Relaxed structures: I-4 ZnGa2Se4(001) on Fd-3m C(100)

2 cells of ZnGa2Se4(001) on 10 of C(100), with [1-10] along [01-2]; the film is strained by +1.7% and +1.7% in the plane and −1.7% along its normal. The learned potential PET-MAD placed the film on the substrate, for up to three pairs of terminations. DFT then relaxed up to 6 Å on each side of the interface, with the rest of the substrate held and the rest of the film rigid, and the same atoms of each slab alone.

The interface (160 C, 16 Ga, 20 H, 32 Se and 8 Zn atoms), relaxed in r2SCAN+rVV10:
236
Lattice="2.5165 7.5494 0 -7.5494 2.5165 0 0 0 50.4" pbc="T T F"
H -2.762 1.26 7.479
H -0.246 1.26 7.479
H -5.279 3.776 7.479
H -2.762 3.776 7.479
H -0.246 3.776 7.479
H -5.279 6.292 7.479
H -2.762 6.293 7.479
H -0.246 6.292 7.479
H -5.279 8.809 7.479
H -2.762 8.809 7.479
H -1.362 1.256 8.244
H -6.395 3.772 8.244
H -3.878 3.772 8.244
H -1.362 3.772 8.244
H 1.155 3.772 8.244
H -3.878 6.288 8.244
H -1.362 6.288 8.244
H 1.155 6.288 8.244
H -3.878 8.805 8.244
H -1.362 8.805 8.244
C -2.368 1.259 8.496
C 0.148 1.259 8.496
C -4.884 3.776 8.496
C -2.368 3.775 8.496
C 0.149 3.775 8.496
C -4.884 6.292 8.496
C -2.368 6.292 8.496
C 0.149 6.292 8.496
C -4.884 8.808 8.496
C -2.368 8.808 8.496
C -5.038 2.517 9.331
C -2.522 2.517 9.331
C -0.005 2.517 9.331
C -5.038 5.034 9.331
C -2.522 5.034 9.331
C -0.005 5.033 9.331
C -2.522 7.55 9.331
C -0.005 7.55 9.331
C 2.511 7.55 9.331
C -5.038 7.55 9.331
C -6.293 2.517 10.23
C -3.776 2.517 10.23
C -1.26 2.517 10.23
C -6.293 5.033 10.23
C -3.776 5.033 10.23
C -1.26 5.033 10.23
C 1.257 5.033 10.23
C -3.776 7.55 10.23
C -1.26 7.55 10.23
C 1.257 7.55 10.23
C -3.774 1.258 11.113
C -1.258 1.258 11.113
C -6.291 3.775 11.113
C -3.774 3.775 11.113
C -1.258 3.774 11.113
C 1.259 3.774 11.113
C -3.774 6.291 11.113
C -1.258 6.291 11.113
C 1.259 6.291 11.113
C -3.774 8.807 11.113
C -2.517 1.258 12.002
C 0 1.258 12.002
C -5.033 3.774 12.002
C -2.517 3.774 12.002
C 0 3.774 12.002
C -5.033 6.291 12.002
C -2.517 6.291 12.002
C 0 6.291 12.002
C -5.033 8.807 12.002
C -2.517 8.807 12.002
C 0 0 12.887
C -5.033 2.517 12.887
C -2.517 2.517 12.887
C 0 2.516 12.887
C -5.033 5.033 12.887
C -2.517 5.033 12.887
C 0 5.033 12.887
C -5.033 7.549 12.887
C -2.517 7.549 12.887
C 0 7.549 12.887
C -6.291 2.517 13.777
C -3.775 2.517 13.777
C -1.258 2.517 13.777
C -6.291 5.033 13.777
C -3.775 5.033 13.777
C -1.258 5.033 13.777
C 1.258 5.033 13.777
C -3.775 7.549 13.777
C -1.258 7.549 13.777
C 1.258 7.549 13.777
C -3.775 1.258 14.667
C -1.258 1.258 14.667
C -6.291 3.775 14.667
C -3.775 3.775 14.667
C -1.258 3.775 14.667
C 1.258 3.775 14.667
C -3.775 6.291 14.667
C -1.258 6.291 14.667
C 1.258 6.291 14.667
C -3.775 8.808 14.667
C -2.517 1.258 15.556
C 0 1.258 15.556
C -5.033 3.775 15.556
C -2.517 3.775 15.556
C 0 3.775 15.556
C -5.033 6.291 15.556
C -2.517 6.291 15.556
C 0 6.291 15.556
C -5.033 8.808 15.556
C -2.516 8.808 15.556
C 0 0 16.446
C -5.033 2.517 16.446
C -2.517 2.517 16.446
C 0 2.516 16.446
C -5.033 5.033 16.446
C -2.517 5.033 16.446
C 0 5.033 16.446
C -5.033 7.549 16.446
C -2.517 7.549 16.446
C 0 7.549 16.446
C -6.291 2.517 17.336
C -3.775 2.517 17.336
C -1.258 2.517 17.336
C -6.291 5.033 17.336
C -3.775 5.033 17.336
C -1.258 5.033 17.336
C 1.258 5.033 17.336
C -3.775 7.549 17.336
C -1.258 7.549 17.336
C 1.258 7.549 17.336
C -3.767 1.261 18.221
C -1.255 1.253 18.232
C -6.294 3.768 18.215
C -3.771 3.785 18.227
C -1.26 3.763 18.227
C 1.257 3.774 18.217
C -3.778 6.29 18.229
C -1.261 6.295 18.21
C 1.265 6.305 18.23
C -3.779 8.804 18.234
C 0.005 1.212 19.122
C -2.509 1.28 19.133
C 0.004 3.747 19.081
C -5.04 3.807 19.083
C -5.039 6.321 19.127
C -2.523 6.261 19.116
C -0.002 6.317 19.075
C -2.512 8.801 19.089
C -2.514 3.769 19.155
C -5.032 8.805 19.171
C -5.029 2.554 19.913
C 0.003 5.05 19.881
C 0.016 2.414 19.98
C -5.047 5.093 19.989
C -2.495 7.49 19.967
C -0.014 7.598 19.994
C -2.533 2.531 20.075
C -2.497 5.01 20.055
C -5.059 7.569 20.081
C -5.021 10.039 20.103
C -6.192 2.518 20.94
C -3.859 2.541 20.889
C -6.282 5.018 20.914
C -1.157 5.024 20.868
C 1.153 5.044 20.89
C -3.826 5.069 20.938
C -1.261 7.537 20.87
C -1.2 2.464 20.966
C -3.776 7.536 20.988
C 1.212 7.56 20.999
C -0.68 3.755 21.577
C 0.712 3.765 21.563
C -3.208 8.79 21.581
C -1.722 8.8 21.624
C -4.184 3.803 21.744
C -0.861 6.271 21.706
C -1.376 1.252 21.832
C -5.851 3.797 21.791
C -3.725 6.299 21.768
C 0.778 6.267 21.759
Ga -2.299 6.149 23.091
Zn -2.808 1.255 23.185
Se -3.154 3.778 23.507
Se 1.653 5.822 23.525
Se -6.719 3.837 23.564
Se -1.743 7.643 24.783
Ga -4.977 4.223 25.162
Ga 0.34 6.625 25.342
Se -4.222 6.161 26.48
Se -1.51 1.117 26.552
Se -0.379 4.679 26.585
Se -5.38 2.354 26.673
Ga -3.44 1.698 27.984
Zn -2.279 5.484 27.96
Ga -6.037 6.709 27.995
Zn -7.267 2.972 28.06
Se -2.947 3.579 29.422
Se -6.55 4.84 29.422
Se -1.517 7.357 29.422
Se -5.463 8.612 29.422
Ga -0.973 2.954 30.669
Ga -3.49 7.987 30.669
Se -1.603 0.982 31.918
Se -5.376 2.409 31.919
Se -0.343 4.926 31.919
Se -4.12 6.014 31.918
Zn -3.491 1.694 33.345
Ga -7.265 2.952 33.34
Ga -2.232 5.468 33.34
Zn -6.007 6.727 33.345
Se -2.775 3.582 34.767
Se -6.721 4.838 34.768
Se -1.688 7.354 34.768
Se -5.291 8.615 34.767
Ga -4.748 4.212 36.015
Ga 0.285 6.729 36.015
Se -1.601 1.151 37.265
Se -5.378 2.24 37.263
Se -0.345 4.756 37.263
Se -4.118 6.184 37.265
Ga -3.512 1.654 38.708
Zn -7.268 2.976 38.667
Zn -2.237 5.433 38.701
Ga -5.971 6.77 38.667
Se 0.721 2.459 40.048
Se -3.065 3.591 40.075
Se -1.462 7.278 40.09
Se -5.355 8.612 40.166
Ga -3.349 7.917 41.489
Ga -1.313 3.162 41.702
Ga -5.958 4.143 42.296
Zn 1.129 5.18 42.402
Se -4.881 2.089 42.833
Se -1.117 5.242 42.793
Se -0.697 1.281 42.967
Se -4.617 6.263 42.959

The strained slab of I-4 ZnGa2Se4(001) alone (16 Ga, 32 Se and 8 Zn atoms), relaxed in r2SCAN+rVV10:
56
Lattice="2.5165 7.5494 0 -7.5494 2.5165 0 0 0 33.6" pbc="T T F"
Se 0.411 2.619 7.192
Se -3.324 3.489 7.229
Se -5.258 8.762 7.187
Se -1.449 6.871 7.325
Ga -1.189 4.36 7.841
Ga -5.107 4.598 8.357
Zn -3.399 8.045 8.462
Ga 0.603 7.051 8.559
Se -1.634 1.396 10.044
Se -5.463 2.478 10.01
Se -0.34 5.151 10.129
Se -4.23 6.198 10.062
Zn 0.16 0.506 11.445
Ga -3.586 1.778 11.414
Zn -2.332 5.54 11.511
Ga -6.104 6.793 11.489
Se -3.051 3.664 12.89
Se -6.654 4.925 12.89
Se 1.982 6.18 12.89
Se -1.621 7.441 12.89
Ga -1.078 3.038 14.137
Ga -3.594 8.071 14.137
Se -1.708 1.066 15.386
Se -5.48 2.494 15.387
Se -0.448 5.01 15.387
Se -4.224 6.099 15.386
Zn -3.595 1.778 16.813
Ga -7.37 3.036 16.808
Ga -2.337 5.553 16.808
Zn -6.111 6.811 16.813
Se 0.724 2.405 18.236
Se -2.88 3.666 18.235
Se -1.793 7.438 18.236
Se -5.396 8.699 18.235
Ga -4.853 4.296 19.483
Ga 0.18 6.813 19.483
Se -1.706 1.235 20.733
Se -5.483 2.324 20.732
Se -0.45 4.841 20.732
Se -4.222 6.268 20.733
Zn 0.176 0.543 22.135
Ga -6.075 6.854 22.136
Ga -3.617 1.738 22.177
Zn -2.341 5.517 22.169
Se 0.617 2.543 23.517
Se -3.17 3.675 23.543
Se -1.566 7.362 23.558
Se -5.46 8.697 23.635
Ga -3.453 8.002 24.957
Ga -1.418 3.246 25.17
Ga -6.062 4.228 25.764
Zn 1.025 5.264 25.871
Se -4.986 2.173 26.301
Se -1.222 5.326 26.261
Se -0.801 1.365 26.435
Se -4.722 6.347 26.428

The strained slab of I-4 ZnGa2Se4(001) alone (16 Ga, 32 Se and 8 Zn atoms), relaxed in r2SCAN+rVV10:
56
Lattice="2.5165 7.5494 0 -7.5494 2.5165 0 0 0 33.6" pbc="T T F"
Se -4.624 2.923 7.189
Se -3.378 6.777 7.189
Se -0.941 1.608 7.45
Se 0.494 5.588 7.45
Ga -0.222 3.598 8.349
Ga -3.038 2.239 8.694
Zn -6.337 3.387 8.713
Zn -1.661 6.326 8.712
Ga -4.959 7.474 8.694
Se -2.078 4.117 10.128
Se -5.921 5.595 10.13
Se -0.991 8.045 10.316
Se -4.491 9.216 10.316
Ga 1.033 7.372 11.428
Ga -3.998 4.856 11.482
Se -0.806 1.78 12.703
Se -4.68 2.901 12.704
Se 0.353 5.418 12.704
Se -3.322 6.813 12.703
Zn -2.743 2.342 14.129
Ga -6.517 3.601 14.125
Ga -1.484 6.117 14.125
Zn -5.259 7.375 14.129
Se -2.18 4.282 15.553
Se -5.819 5.436 15.552
Se -0.787 7.952 15.552
Se -4.697 9.315 15.553
Ga -0.227 3.599 16.8
Ga -2.743 8.632 16.8
Se -0.905 1.643 18.049
Se -4.58 3.038 18.048
Se 0.453 5.555 18.048
Se -3.422 6.676 18.049
Ga -2.743 2.342 19.47
Zn -6.517 3.6 19.475
Zn -1.485 6.117 19.475
Ga -5.259 7.375 19.47
Se -2.045 4.177 20.898
Se -5.955 5.541 20.898
Se -0.922 8.057 20.898
Se -4.561 9.21 20.898
Ga -3.999 4.86 22.107
Ga 1.032 7.372 22.156
Se -0.819 1.843 23.287
Se 0.366 5.354 23.287
Se -4.749 2.924 23.481
Se -3.255 6.797 23.477
Zn -2.557 2.512 24.866
Ga -6.626 3.875 24.891
Ga -1.38 5.842 24.888
Zn -5.448 7.201 24.865
Ga -2.74 8.632 25.281
Se -0.744 7.913 26.154
Se -4.742 9.348 26.152
Se -2.054 4.224 26.399
Se -5.928 5.483 26.399
